Relaxed surfaces of ZnTi2 (I4/mmm)

Miller indices refer to the conventional cell with roughly a = 3.0 Å, c = 10.6 Å. A slab's termination, or an adsorbate's site, needn't be the most stable one. Unless it was free, the lattice is the bulk crystal's, which may come from another functional.

A (103) slab (14 Ti and 7 Zn atoms), relaxed in r2SCAN:
21
Lattice="3.0232 0 0 -1.5116 6.9579 0 0 0 28.4993" pbc="T T F"
Ti 0 0.649 7.375
Zn 1.512 2.927 7.355
Ti 0 5.297 7.479
Zn 1.512 1.135 9.583
Ti 0 3.429 9.634
Ti 1.512 5.8 9.759
Ti 0 1.335 11.88
Ti 1.512 3.712 11.966
Zn 0 6 12.048
Ti 1.512 1.76 14.214
Zn 0 4.064 14.25
Ti 1.512 6.368 14.286
Zn 0 2.127 16.451
Ti 1.512 4.416 16.534
Ti 0 6.792 16.619
Ti 1.512 2.328 18.741
Zn 0 0.035 18.916
Ti 0 4.698 18.865
Ti 0 2.83 21.02
Ti 1.512 0.521 21.124
Zn 1.512 5.201 21.144

A (110) slab (16 Ti and 8 Zn atoms), relaxed in r2SCAN:
24
Lattice="4.2755 0 0 -2.1378 5.2771 0 0 0 29.6643" pbc="T T F"
Zn 0 0 7.294
Ti 2.138 1.665 7.495
Ti 0 3.612 7.495
Ti 0 1.713 9.459
Ti 2.138 3.564 9.459
Zn 2.138 0 9.579
Zn 0 0 11.612
Ti 2.138 1.739 11.627
Ti 0 3.538 11.627
Zn 2.138 0 13.765
Ti 0 1.724 13.769
Ti 2.138 3.553 13.769
Zn 0 0 15.899
Ti 2.138 1.724 15.896
Ti 0 3.553 15.896
Ti 0 1.739 18.038
Ti 2.138 3.538 18.038
Zn 2.138 0 18.052
Zn 0 0 20.085
Ti 2.138 1.713 20.206
Ti 0 3.564 20.206
Ti 0 1.665 22.169
Ti 2.138 3.612 22.169
Zn 2.138 0 22.37

A (101) slab (12 Ti and 6 Zn atoms), relaxed in r2SCAN:
18
Lattice="3.0232 0 0 -1.5116 5.4893 0 0 0 31.187" pbc="T T F"
Ti 1.512 1.381 7.56
Zn 1.512 4.455 7.985
Ti 0 2.658 9.388
Ti 1.512 0.36 10.108
Zn 1.512 3.886 11.366
Ti 0 1.681 12.117
Ti 0 5.105 13.232
Zn 1.512 2.939 14.023
Ti 0 0.955 15.178
Ti 0 4.196 16.008
Zn 1.512 2.212 17.164
Ti 0 0.046 17.955
Ti 0 3.47 19.07
Zn 1.512 1.265 19.821
Ti 1.512 4.79 21.079
Ti 0 2.493 21.799
Zn 1.512 0.696 23.202
Ti 1.512 3.769 23.627
